Relaxed structures: amorphous As31Ge13Se56

A learned potential made each cell by melting and quenching, and DFT then relaxed it at 0 K.

A cell of the glass, with its volume free (As30Ge13Se55), relaxed in r2SCAN+rVV10:
98
Lattice="14.2203 0 0 0 14.2203 0 0 0 14.2203" pbc="T T T"
As 13.034 5.16 0.578
As 2.047 0.909 0.934
Se 10.646 5.116 0.928
As 3.475 11.586 0.933
Ge 0.44 10.163 0.962
Se 10.43 1.129 1.438
Se 12.788 8.81 1.57
Se 9.589 11.917 1.58
Se 14.09 12.392 1.606
As 8.022 1.133 1.714
Se 13.697 3.308 1.909
As 5.81 12.103 1.862
Se 7.118 6.449 2.024
As 4.948 7.575 1.999
Se 3.424 5.67 2.122
Se 2.482 9.705 2.112
Ge 8.493 9.865 2.122
As 13.939 6.812 2.251
Se 3.38 2.264 2.434
As 2.098 13.084 2.359
Se 7.765 3.117 3.114
Se 6.434 10.269 3.294
Se 9.717 8.474 3.611
Se 5.572 13.792 3.571
As 7.998 13.931 3.769
Se 0.129 0.809 4.139
Se 12.482 6.19 4.064
As 7.623 7.362 4.19
As 13.239 3.931 4.255
Ge 2.041 2.285 4.39
Se 1.278 4.468 4.93
Se 2.498 8.353 4.958
Se 11.295 12.287 4.953
As 8.091 1.835 5.119
Se 10.555 1.881 5.074
Se 4.858 5.822 5.226
Se 0.31 11.485 5.199
Se 8.573 5.505 5.485
Se 12.303 8.921 5.906
Se 3.462 1.518 6.118
Ge 2.209 10.401 6.111
Se 4.315 11.529 6.071
As 0.778 13.668 6.05
Ge 11.067 14.21 6.396
As 3.871 7.436 6.742
Ge 6.602 5.413 6.819
As 5.978 8.82 6.896
Se 8.978 10.298 6.893
As 11.359 10.883 6.924
Se 13.986 2.282 7.449
Se 0.92 7.028 7.65
As 11.563 5.704 7.709
Se 9.048 14.047 7.67
As 13.213 14.206 7.711
Se 6.469 3.317 7.888
Ge 12.864 7.726 7.913
As 2.845 4.256 7.982
As 2.072 1.917 8.137
As 4.762 10.525 8.231
Se 6.376 7.064 8.54
Se 1.74 9.979 8.488
Se 9.688 6.753 8.689
As 8.888 11.771 8.758
Se 2.108 12.326 8.892
Se 6.473 12.303 8.918
Se 10.515 2.937 9.136
As 1.22 5.451 9.47
As 4.84 4.01 9.56
As 12.403 4.394 9.636
Se 12.397 9.09 9.773
Se 4.776 1.701 10.337
As 10.62 7.704 10.671
Se 7.773 9.315 10.752
Se 10.551 13.837 10.841
Se 2.755 6.686 10.868
As 3.138 12.634 11.07
Ge 6.514 11.136 11.157
Se 13.798 13.065 11.164
Ge 10.52 1.934 11.253
Se 11.808 5.799 11.483
Se 4.211 10.58 11.588
Se 1.718 3.224 12.235
Ge 3.964 2.405 12.458
Se 11.16 10.899 12.469
Se 8.721 2.777 12.575
Se 12.355 2.444 12.704
As 1.725 5.568 12.748
As 1.255 12.371 12.721
Se 7.436 12.701 12.686
As 11.931 13.209 12.712
Se 0.788 10.008 12.829
Se 5.424 4.029 13.319
Ge 9.081 11.172 13.566
Se 3.975 0.405 13.767
Se 4.902 7.695 13.78
Ge 3.814 5.619 14.025
Se 8.18 9.053 14.114
Ge 10.499 2.95 14.151

A cell of the glass, with its volume free (As32Ge13Se57), relaxed in r2SCAN+rVV10:
102
Lattice="14.5244 0 0 0 14.5244 0 0 0 14.5244" pbc="T T T"
Ge 0.299 4.563 0.073
Se 1.203 9.25 0.089
Se 9.297 5.574 0.274
Ge 5.77 10.359 0.427
As 11.609 6.188 0.522
Se 0.98 2.366 0.614
As 8.992 3.158 0.649
Ge 2.355 11.287 0.603
Se 3.835 0.229 0.811
Se 4.87 6.038 1.029
Se 7.304 8.782 1.265
Se 11.83 1.571 1.475
As 13.359 11.761 1.554
Se 0.95 12.928 1.585
As 14.102 9.407 1.83
Se 0.205 5.906 2.033
Se 4.126 10.742 2.077
As 5.577 1.013 2.279
As 14.065 1.41 2.347
As 12.511 5.177 2.637
Se 3.888 2.602 2.987
Se 8.356 3.139 2.968
Se 1.175 9.77 3.641
As 8.737 5.406 3.688
Se 5.334 13.63 3.75
Se 12.627 11.943 3.812
Se 11.971 7.074 4.014
Se 6.581 6.493 4.165
As 13.974 3.073 4.274
Se 9.328 0.061 4.746
Se 11.78 2.46 5.09
As 4.851 3.382 5.084
As 14.148 7.178 5.107
As 14.508 11.219 5.144
Se 2.831 4.687 5.313
Ge 7.095 13.874 5.287
Se 7.43 11.527 5.636
Se 0.59 1.481 5.771
Se 8.943 4.558 5.952
Se 4.445 8.098 6.196
Ge 13.476 9.264 6.304
As 4.104 1.359 6.381
Ge 7.193 6.129 6.419
Se 11.154 9.544 6.712
Ge 10.058 13.687 6.826
Ge 12.996 1.374 6.853
Se 13.926 5.641 6.947
As 10.34 7.26 6.893
Se 6.389 0.847 7.011
Se 12.422 13.559 7.025
Ge 3.699 6.019 7.075
Se 8.146 8.091 7.368
As 8.854 11.62 7.523
Se 2.561 12.842 7.624
As 4.576 11.477 7.729
As 3.158 9.435 7.766
Se 5.709 5.011 7.9
Se 9.403 0.754 8.508
Se 3.855 2.469 8.521
Se 14.445 9.288 8.47
Ge 10.562 3.294 8.6
Ge 0.2 6.965 8.785
Se 12.924 2.54 8.902
Se 11.175 5.974 8.924
As 1.711 1.478 9.001
Se 2.44 6.145 9.119
As 7.331 12.743 9.129
As 2.603 13.849 9.783
Se 3.904 8.887 9.987
As 4.744 11.136 10.22
Se 7.118 10.685 10.329
Se 10.97 12.363 10.263
Se 0.321 13.364 10.42
As 9.098 13.85 10.429
As 7.615 3.023 10.601
Se 8.095 6.828 10.797
Se 9.981 3.071 11.031
Se 13.856 6.648 10.999
As 12.059 8.299 10.997
As 10.44 6.313 11.2
Se 1.62 2.293 11.255
Se 5.373 0.424 11.789
Se 4.948 5.431 11.818
Se 12.717 1.085 12.196
As 7.321 4.956 12.163
As 0.503 0.361 12.279
As 7.482 1.357 12.494
Ge 11.073 11.835 12.569
Se 13.342 11.163 12.777
Se 3.15 12.052 12.99
Se 1.894 5.6 13.172
Se 4.88 9.072 13.178
Se 10.03 9.81 13.252
As 12.33 8.992 13.365
Se 12.64 4.555 13.612
Ge 4.937 13.506 13.647
As 3.997 4.519 13.878
Se 10.285 13.555 14.022
As 6.313 7.322 14.087
Se 6.73 2.825 14.335
Se 6.91 12.361 14.3
As 12.486 14.485 14.3

A cell of the glass, with its volume free (As30Ge13Se55), relaxed in r2SCAN+rVV10:
98
Lattice="14.2197 0 0 0 14.2197 0 0 0 14.2197" pbc="T T T"
Se 12.513 5.426 0.414
Se 5.035 3.579 0.604
Se 2.09 10.839 0.631
Se 11.434 13.738 0.642
Se 8.839 2.744 0.708
Se 13.032 9.238 0.792
Se 4.571 13.705 0.842
As 10.524 6.476 1.108
Se 4.905 7.463 1.06
Se 1.68 5.332 1.226
As 13.399 12.591 1.431
Ge 3.995 5.364 1.795
Se 8.229 9.296 1.938
As 7.419 11.588 2.231
As 11.867 10.758 2.266
Se 13.32 2.545 2.581
Se 5.131 10.873 2.709
As 7.535 2.756 2.774
Ge 6.08 8.722 2.783
Se 10.661 5.049 2.983
Ge 0.916 4.037 3.077
As 8.315 5.098 3.498
Se 2.486 8.302 3.525
As 0.459 0.812 3.62
Se 9.117 1.174 3.654
As 2.438 2.302 3.961
Se 4.403 4.851 4.06
Se 12.973 9.839 4.267
Se 8.394 11.735 4.503
Se 1.694 12.253 4.509
Se 0.143 5.641 4.653
Ge 4.009 7.07 4.857
Se 5.441 0.151 5.026
Se 6.201 7.955 5.017
Ge 7.791 13.957 5.047
Se 9.733 8.106 5.334
Se 12.134 13.417 5.323
Ge 13.765 11.717 5.478
As 9.099 4.289 5.65
As 1.603 8.891 5.727
As 3.171 10.817 5.768
As 13.929 0.698 6.022
Se 6.906 3.554 6.21
Se 2.253 2.85 6.277
Se 12.51 2.613 6.359
Ge 0.183 4.053 6.393
As 10.877 9.63 6.813
As 9.127 6.443 6.938
Se 2.972 7.256 6.957
Se 8.631 14.156 7.26
Ge 4.959 13.972 7.361
As 12.576 7.909 7.536
Se 14.069 10.948 7.737
Se 2.639 13.859 7.749
Ge 7.585 1.992 7.836
Se 11.291 5.869 7.818
As 3.069 11.523 8.177
Se 5.55 11.847 8.178
Se 0.43 5.229 8.419
Se 5.924 6.69 8.447
Se 9.384 9.771 8.716
Se 5.45 1.629 8.752
Se 9.319 2.818 9.205
As 12.983 12.55 9.197
As 8.001 6.854 9.66
Se 1.06 2.112 9.839
As 13.41 3.619 9.802
Se 12.922 8.466 9.829
Ge 8.233 4.503 10.508
Ge 4.853 7.16 10.523
Ge 10.946 9.632 10.512
Se 3.207 8.846 10.562
Se 0.657 12.623 10.704
As 1.667 6.955 10.874
Ge 0.083 0.586 11.387
Se 11.99 1.081 11.428
Se 3.482 5.408 11.394
Se 11.477 11.727 11.431
Se 5.288 13.695 11.368
Se 6.351 3.476 11.554
Se 6.859 7.685 11.687
Se 0 4.545 11.893
As 4.562 11.523 12.031
Se 9.982 4.614 12.18
As 8.062 11.83 12.262
As 12.912 6.509 12.495
Se 9.92 8.678 12.456
Se 0.755 7.756 12.945
As 6.076 5.127 13.274
As 5.968 0.575 13.398
Se 6.289 10.711 13.481
As 10.013 10.878 13.463
As 2.978 12.659 13.556
Se 8.197 13.858 13.585
Se 0.51 0.967 13.718
As 12.389 1.547 13.838
As 14.094 11.04 13.781
As 8.652 4.971 14.1

A cell of the glass, with its volume free (As32Ge13Se57), relaxed in r2SCAN+rVV10:
102
Lattice="14.3952 0 0 0 14.3952 0 0 0 14.3952" pbc="T T T"
As 3.851 7.809 0.411
Se 11.073 3.948 0.608
As 3.187 14.154 0.685
Se 4.024 5.426 0.762
Se 3.537 11.745 0.854
As 12.934 7.386 1.107
Se 9.573 10.061 1.09
As 5.564 0.355 1.296
As 6.196 8.127 1.294
As 6.217 5.667 1.73
Se 12.032 12.53 1.863
Ge 10.883 8.355 2.095
As 5.162 2.607 2.268
Se 1.324 3.471 2.343
Se 2.694 8.342 2.458
Se 0.039 0.398 2.649
Ge 10.967 4.931 2.796
Se 9.338 6.672 2.789
Se 8.416 0.652 2.854
Se 13.091 6.013 3.049
As 10.259 11.366 3.015
As 2.331 14.123 3.052
Se 6.048 11.181 3.166
As 10.675 1.339 3.267
Ge 3.004 2.112 3.362
As 3.269 6.318 3.778
As 13.172 13.106 3.869
Ge 6.881 2.129 3.975
Se 11.541 9.567 4.049
Se 5.63 5.899 4.06
As 5.423 13.195 4.434
Se 8.084 4.055 4.599
As 0.979 4.312 4.612
Se 3.278 10.503 4.642
As 10.422 3.4 4.678
As 7.75 10.702 4.776
As 0.894 10.931 4.907
Se 11.458 14.351 5.075
Se 13.269 3.217 5.472
Se 2.713 2.923 5.577
As 0.848 7.567 5.571
Se 5.708 1.416 5.947
Se 7.331 12.832 5.852
Se 3.215 7.258 5.988
Se 6.408 9.058 6.011
Se 1.402 13.002 6.056
As 3.755 12.252 6.189
As 12.578 5.329 6.494
Se 9.633 7.066 6.795
Se 0.175 9.506 6.787
Se 0.401 5.899 7.245
Se 6.685 4.886 7.649
Ge 8.063 8.606 7.602
Se 9.002 1.495 7.729
Ge 6.88 2.544 7.739
Se 9.015 10.797 8.268
Se 11.626 4.557 8.572
Se 12.74 11.683 8.615
Se 5.68 11.395 8.665
As 10.154 6.398 9.075
As 4.853 4.478 9.243
Se 2.066 10.914 9.241
Se 11.953 8.055 9.402
Ge 11.166 10.307 9.489
Se 11.031 14.042 9.546
Se 5.536 2.184 9.638
Se 7.219 8.067 9.748
Se 0.927 3.891 9.894
Se 0.719 0.089 10.125
As 9.25 1.256 10.115
As 0.316 7.743 10.111
Se 2.703 7.192 10.215
As 7.309 10.494 10.212
Ge 4.022 11.417 10.339
Se 7.506 13.943 10.409
As 0.357 10.801 10.999
Ge 0.233 2.123 11.254
Ge 2.148 5.264 11.448
As 5.54 5.519 11.422
Ge 11.062 13.131 11.721
Se 4.074 13.382 11.735
Se 12.314 2.424 11.833
Se 7.67 4.577 11.807
Se 10.604 10.802 11.792
Se 4.821 9.807 11.937
Se 3.907 3.781 12.093
As 0.934 13.119 12.088
As 14.228 7.889 12.47
Se 10.363 7.02 12.794
Ge 7.587 14.099 12.759
Se 1.186 9.861 13.079
Se 13.09 13.274 13.103
Ge 4.886 11.773 13.299
Se 9.871 0.025 13.366
Se 1.141 6.079 13.449
Se 0.912 2.013 13.543
Se 7.162 7.943 13.471
Se 6.262 1.454 13.635
As 8.453 5.927 13.747
As 12.189 5.703 13.754
As 13.003 1.387 13.875
Se 7.162 12.079 13.899

A cell of the glass, with its volume free (As30Ge13Se55), relaxed in r2SCAN+rVV10:
98
Lattice="14.1973 0 0 0 14.1973 0 0 0 14.1973" pbc="T T T"
Se 13.204 12.111 0.244
Se 10.882 8.846 0.256
Se 5.17 9.408 0.389
As 11.768 3.715 0.459
Se 7.955 3.195 0.709
Se 2.669 11.871 0.776
As 0.659 2.965 0.932
Se 13.16 5.716 0.863
As 7.978 13.214 1.026
Se 4.856 1.127 1.138
Ge 2.768 14.17 1.353
Se 10.176 14.186 1.384
As 9.71 4.655 1.515
Se 8.604 10.909 1.464
Ge 12.091 7.602 1.855
Se 12.842 2.232 2.038
Ge 6.489 10.187 2.22
Se 13.885 8.888 2.778
As 2.245 2.82 2.927
As 6.359 1.451 3.025
Se 2.415 6.597 3.067
Se 1.797 0.489 3.44
Se 5.488 12 3.401
Se 6.615 8.177 3.461
As 7.432 13.433 3.468
Se 10.516 7.205 3.595
Se 12.454 10.54 3.638
Se 9.658 1.97 4.018
As 0.315 5.823 4.063
Se 2.589 9.9 4.421
Se 12.103 13.753 4.741
Se 0.91 3.562 4.763
Se 4.922 1.869 4.926
Ge 11.015 9.139 4.906
As 8.83 3.937 5.076
As 2.936 7.618 5.22
Se 9.225 10.644 5.343
Ge 7.512 9.022 5.489
As 10.503 0.816 6.117
Se 10.84 4.727 6.148
Se 0.797 6.979 6.16
Se 3.591 13.114 6.333
Se 8.227 7.008 6.447
Ge 2.579 10.983 6.539
As 12.109 2.716 6.601
Se 5.798 10.279 6.572
Ge 6.384 1.579 6.769
Ge 13.234 13.301 6.788
Se 0.136 11.111 6.918
Se 7.258 13.56 6.907
Se 0.592 0.88 7.13
Se 11.838 8.375 7.058
Se 8.068 3.161 7.239
Ge 9.712 7.996 8.036
As 5.225 13.178 8.19
Se 11.536 13.294 8.344
As 1.235 3.889 8.38
Se 2.855 9.432 8.371
As 4.73 1.429 8.559
Ge 5.224 9.364 8.689
As 13.195 4.848 9.031
Se 8.672 9.878 9.04
As 12.253 2.559 9.092
Se 2.471 5.76 9.187
Se 5.93 7.227 9.357
As 13.097 10.788 9.422
As 1.976 12.829 9.521
As 0.397 0.588 9.552
Se 9.642 6.609 9.942
Se 13.563 8.42 9.923
As 6.57 1.907 10.204
Se 10.185 3.132 10.168
Se 1.741 2.465 10.251
As 9.354 13.676 10.541
As 7.854 8.162 10.63
Se 5.936 10.723 10.572
Se 0.38 11.777 11.013
Se 6.955 13.868 11.041
Ge 1.414 6.117 11.298
As 1.293 8.608 11.306
Se 3.451 13.462 11.317
Se 13.489 5.044 11.406
Se 11.284 10.386 11.413
As 4.729 4.815 11.508
As 3.848 11.108 11.743
As 9.936 1.503 11.901
Se 5.361 2.545 12.214
Se 12.205 0.881 12.358
As 9.665 11.988 12.37
As 8.048 4.278 12.745
Se 6.385 5.998 12.837
Se 2.889 5.264 13.006
Ge 12.639 10.042 13.443
Se 9.636 5.916 13.623
Se 0.456 8.776 13.57
Ge 11.317 13.313 13.684
Se 1.451 1.07 13.896
As 4.843 11.685 13.952

A cell of the glass, with its volume free (As32Ge13Se57), relaxed in r2SCAN+rVV10:
102
Lattice="14.4998 0 0 0 14.4998 0 0 0 14.4998" pbc="T T T"
As 13.66 4.508 0.133
Se 12.036 2.768 0.303
As 3.672 8.351 0.274
Se 6.136 12.729 0.319
Se 10.744 6.11 0.399
Se 2.63 11.944 0.377
As 1.464 7.263 0.548
As 9.784 0.454 0.625
Se 13.154 13.916 0.671
Se 4.064 1.15 0.792
As 0.866 0.358 0.937
As 7.163 8.803 1.119
As 7.65 1.58 1.245
Se 9.684 12.668 1.304
As 10.223 3.963 1.411
Se 9.479 9.354 1.399
As 2.277 5.069 1.454
Se 7.019 5.382 1.902
Se 0.143 4.356 2.335
Ge 10.612 7.472 2.34
As 1.721 13.011 2.341
As 4.231 7.829 2.696
As 3.872 14.217 2.729
Se 12.856 8.013 2.87
Se 10.639 1.129 3.023
As 6.686 7.407 3.17
Se 13.053 11.706 3.168
Se 2.605 6.316 3.522
Se 6.701 0.185 3.567
Se 13.827 0.774 3.684
Se 3.687 9.742 3.982
Se 7.521 10.651 4.095
Se 3.207 1.538 4.22
Se 9.609 6.377 4.181
Ge 8.824 0.886 4.44
Ge 12.845 9.784 4.493
Se 5.442 4.948 5.004
Ge 7.056 12.807 4.994
As 13.166 13.334 5.01
Ge 1.173 0.845 5.184
Se 8.577 3.07 5.345
Ge 5.63 10.038 5.373
As 11.976 3.9 5.593
Se 14.364 4.348 5.763
As 11.435 6.366 5.818
Se 0.251 9.315 5.879
Se 0.934 13.095 5.932
Se 9.13 13.52 5.895
As 6.315 2.976 6.169
Se 11.166 9.96 6.2
Se 5.047 12.21 6.21
As 4.638 6.582 6.551
Se 6.392 8.238 6.769
As 0.641 2.414 7.031
Se 13.095 1.344 7.613
Se 9.883 5.952 7.608
Ge 13.102 9.607 7.56
As 12.096 3.539 8.074
Se 3.162 4.073 8.072
Se 6.946 4.025 8.222
Se 3.669 0.244 8.353
Se 7.672 10.909 8.553
As 5.088 5.391 8.737
Se 3.582 10.294 8.7
Se 10.489 12.981 8.674
Se 10.106 2.404 8.804
Se 13.83 11.487 8.812
Se 7.498 0.235 8.903
Se 12.869 7.645 8.885
As 10.478 7.887 8.964
Ge 3.236 2.225 9.58
Ge 5.661 10.793 9.758
Ge 5.416 0.051 9.976
As 8.463 12.782 9.967
As 3.589 8.351 10.162
Ge 11.96 11.997 10.206
Se 1.076 1.824 10.446
Se 8.129 5.57 10.729
As 9.442 3.469 10.882
Se 1.995 5.518 11.052
Se 4.925 2.039 11.242
Se 5.724 8.892 11.175
Se 11.397 4.821 11.322
As 10.1 6.848 11.255
Se 5.358 12.591 11.323
As 0.267 3.85 11.45
Se 11.031 10.148 11.382
Se 12.686 13.732 11.603
As 13.393 9.537 11.699
Se 2.089 9.205 11.877
Ge 1.123 7.118 12.607
Se 13.201 7.299 12.614
Se 8.804 14.189 12.73
Ge 14.039 12.749 13.313
As 1.842 13.672 13.39
Se 0.837 3.061 13.646
Se 4.854 6.522 13.726
Se 13.706 10.453 13.889
As 8.326 12.164 13.854
As 6.122 0.493 14.085
Se 8.495 3.362 14.276
As 7.23 6.629 14.338
